Relaxed crystal structures

In2Ge2O7 (C2/m), relaxed in PBE0:
{"group": "C2/m", "cell": {"a": 6.677, "b": 8.835, "c": 4.949, "beta": 102.61}, "sites": [["In", "4g", 0, 0.308, 0], ["Ge", "4i", 0.2336, 0, 0.4056], ["O", "2c", 0, 0, 0.5], ["O", "4i", 0.4091, 0, 0.7257], ["O", "8j", 0.2387, 0.1646, 0.2095]]}

Lu2Ge2O7 (C2/m), relaxed in LDA:
{"group": "C2/m", "cell": {"a": 6.762, "b": 8.876, "c": 4.916, "beta": 102.15}, "sites": [["Lu", "4g", 0, 0.3063, 0], ["Ge", "4i", 0.2341, 0, 0.4089], ["O", "2c", 0, 0, 0.5], ["O", "4i", 0.4069, 0, 0.7266], ["O", "8j", 0.2407, 0.1624, 0.2108]]}
